Relaxed structures: ScInO2Se

In ScInO2Se at 10 GPa, every Sc atom was replaced by Y, Lu or Bi. Each began in the structure of ScInO2Se, and the atoms and the lattice relaxed at 10 GPa within its symmetry.

YInO2Se (P2/m), at 10 GPa, relaxed in PBEsol (VASP):
{"group": "P2/m", "cell": {"a": 4.397, "b": 3.353, "c": 5.894, "beta": 107.11}, "sites": [["In", "1d", 0.5, 0, 0], ["O", "2n", 0.2002, 0.5, 0.8709], ["Se", "1g", 0.5, 0, 0.5], ["Y", "1f", 0, 0.5, 0.5]]}

LuInO2Se (P2/m), at 10 GPa, relaxed in PBEsol (VASP):
{"group": "P2/m", "cell": {"a": 4.217, "b": 3.346, "c": 5.981, "beta": 107.74}, "sites": [["In", "1d", 0.5, 0, 0], ["Lu", "1f", 0, 0.5, 0.5], ["O", "2n", 0.1917, 0.5, 0.8602], ["Se", "1g", 0.5, 0, 0.5]]}

BiInO2Se (P2/m), at 10 GPa, relaxed in PBEsol (VASP):
{"group": "P2/m", "cell": {"a": 4.858, "b": 3.242, "c": 5.663, "beta": 105.81}, "sites": [["Bi", "1f", 0, 0.5, 0.5], ["In", "1d", 0.5, 0, 0], ["O", "2n", 0.215, 0.5, 0.8994], ["Se", "1g", 0.5, 0, 0.5]]}
